Relaxed crystal structures

Cu3InAlBi3 (P-1), no spin, relaxed in r2SCAN+rVV10:
{"group": "P-1", "cell": {"a": 4.263, "b": 5.064, "c": 82.192, "alpha": 90.41, "beta": 87.37, "gamma": 90.01}, "sites": [["Al", "2i", 0.2426, 0.751, 0.0087], ["Cu", "2i", 0.2414, 0.251, 0.009], ["Cu", "2i", 0.7336, 0.0006, 0.0184], ["Cu", "2i", 0.7335, 0.5036, 0.0184], ["Cu", "2i", 0.2178, 0.0049, 0.036], ["Cu", "2i", 0.2178, 0.5031, 0.036], ["Al", "2i", 0.7093, 0.2551, 0.0456], ["Cu", "2i", 0.709, 0.7552, 0.0456], ["Al", "2i", 0.1935, 0.7571, 0.0631], ["Cu", "2i", 0.193, 0.257, 0.0633], ["Cu", "2i", 0.6847, 0.0066, 0.0729], ["Cu", "2i", 0.6847, 0.5099, 0.0729], ["Cu", "2i", 0.1692, 0.0097, 0.0903], ["Cu", "2i", 0.1692, 0.5105, 0.0903], ["Al", "2i", 0.6626, 0.2613, 0.0997], ["Cu", "2i", 0.6578, 0.7613, 0.1003], ["Al", "2i", 0.1424, 0.7632, 0.118], ["Cu", "2i", 0.1495, 0.2631, 0.1167], ["Cu", "2i", 0.6364, 0.0147, 0.1275], ["Cu", "2i", 0.6361, 0.514, 0.1276], ["Bi", "2i", 0.1222, 0.2666, 0.1485], ["In", "2i", 0.5592, 0.7682, 0.1567], ["Bi", "2i", -0.0237, 0.7609, 0.185], ["In", "2i", 0.5599, 0.2619, 0.1892], ["Bi", "2i", 0.1442, 0.2663, 0.2205], ["In", "2i", 0.5683, 0.7652, 0.219], ["Bi", "2i", -0.0974, 0.7839, 0.2514], ["In", "2i", 0.4814, 0.2833, 0.2531], ["Bi", "2i", 0.0443, 0.3075, 0.285], ["In", "2i", 0.486, 0.7988, 0.2836], ["Bi", "2i", 0.7034, 0.8078, 0.3222], ["Bi", "2i", 0.2016, 0.2354, 0.3214], ["Bi", "2i", 0.6355, 0.7822, 0.3601], ["Bi", "2i", 0.1338, 0.3607, 0.3621], ["Bi", "2i", 0.5994, 0.9133, 0.4018], ["Bi", "2i", 0.1009, 0.3343, 0.4], ["Bi", "2i", 0.5589, 0.8863, 0.4396], ["Bi", "2i", 0.0574, 0.4647, 0.4414], ["Bi", "2i", 0.5194, 1.0139, 0.4811], ["Bi", "2i", 0.0211, 0.435, 0.4792]]}
